Relaxed surfaces of Ti3CN2 (Immm)

Miller indices refer to the conventional cell with roughly a = 3.0 Å, b = 4.3 Å, c = 9.1 Å. A slab's termination, or an adsorbate's site, needn't be the most stable one. Unless it was free, the lattice is the bulk crystal's, which may come from another functional.

A (010) slab with CO added as an adsorbate (C9N16OTi24), relaxed in RPBE with the first 24 atoms held:
50
Lattice="6.0842 0 0 0 9.1418 0 0 0 21.1402" pbc="T T F"
C 1.521 4.571 6.037
C 4.563 4.571 6.037
N 1.521 1.495 6.089
N 4.563 1.495 6.089
N 1.521 7.647 6.089
N 4.563 7.647 6.089
Ti 0 0 6.226
Ti 3.042 0 6.226
Ti 0 3.06 6.219
Ti 3.042 3.06 6.219
Ti 0 6.082 6.219
Ti 3.042 6.082 6.219
C 0 0 8.232
C 3.042 0 8.232
N 0 3.054 8.202
N 3.042 3.054 8.202
N 0 6.088 8.202
N 3.042 6.088 8.202
Ti 1.521 1.499 8.293
Ti 4.563 1.499 8.293
Ti 1.521 4.571 8.274
Ti 4.563 4.571 8.274
Ti 1.521 7.643 8.293
Ti 4.563 7.643 8.293
Ti 0.002 3.076 10.336
Ti 3.04 3.076 10.336
N 1.521 1.519 10.434
N 4.563 1.515 10.428
C 1.521 4.574 10.407
C 4.563 4.574 10.402
Ti 0.012 6.084 10.355
Ti 3.031 6.084 10.355
N 1.521 7.621 10.407
N 4.563 7.624 10.439
Ti 0.017 9.122 10.376
Ti 3.025 9.122 10.376
Ti 1.521 1.537 12.412
Ti 4.563 1.516 12.408
Ti 1.521 4.575 12.411
Ti 4.563 4.568 12.404
Ti 4.563 7.623 12.419
N 0.002 3.077 12.546
N 3.041 3.077 12.546
N 3.054 6.058 12.537
N 6.072 6.058 12.536
Ti 1.521 7.65 12.509
C 3.052 0.016 12.604
C 6.074 0.016 12.604
C 1.519 7.901 14.706
O 1.517 8.171 15.826

A (010) slab with CO added as an adsorbate (C9N16OTi24), relaxed in RPBE with the first 24 atoms held:
50
Lattice="6.0842 0 0 0 9.1418 0 0 0 21.1402" pbc="T T F"
C 1.521 4.571 6.037
C 4.563 4.571 6.037
N 1.521 1.495 6.089
N 4.563 1.495 6.089
N 1.521 7.647 6.089
N 4.563 7.647 6.089
Ti 0 0 6.226
Ti 3.042 0 6.226
Ti 0 3.06 6.219
Ti 3.042 3.06 6.219
Ti 0 6.082 6.219
Ti 3.042 6.082 6.219
C 0 0 8.232
C 3.042 0 8.232
N 0 3.054 8.202
N 3.042 3.054 8.202
N 0 6.088 8.202
N 3.042 6.088 8.202
Ti 1.521 1.499 8.293
Ti 4.563 1.499 8.293
Ti 1.521 4.571 8.274
Ti 4.563 4.571 8.274
Ti 1.521 7.643 8.293
Ti 4.563 7.643 8.293
Ti 0 0 10.33
Ti 0 3.065 10.336
Ti 3.042 3.066 10.32
Ti 0 6.077 10.336
Ti 3.042 6.075 10.32
Ti 3.042 0 10.37
N 1.518 1.521 10.432
N 4.566 1.521 10.432
C 1.518 4.571 10.398
C 4.567 4.571 10.398
N 1.518 7.62 10.432
N 4.566 7.62 10.432
Ti 1.597 1.596 12.405
Ti 4.487 1.596 12.405
Ti 1.499 4.571 12.406
Ti 4.585 4.571 12.406
Ti 1.597 7.545 12.405
Ti 4.487 7.545 12.405
C 3.042 0 12.6
N 0 3.073 12.559
N 3.042 3.053 12.56
N 0 6.069 12.559
N 3.042 6.089 12.561
C 0 0.001 12.965
C 0 9.139 14.288
O 0 9.134 15.479
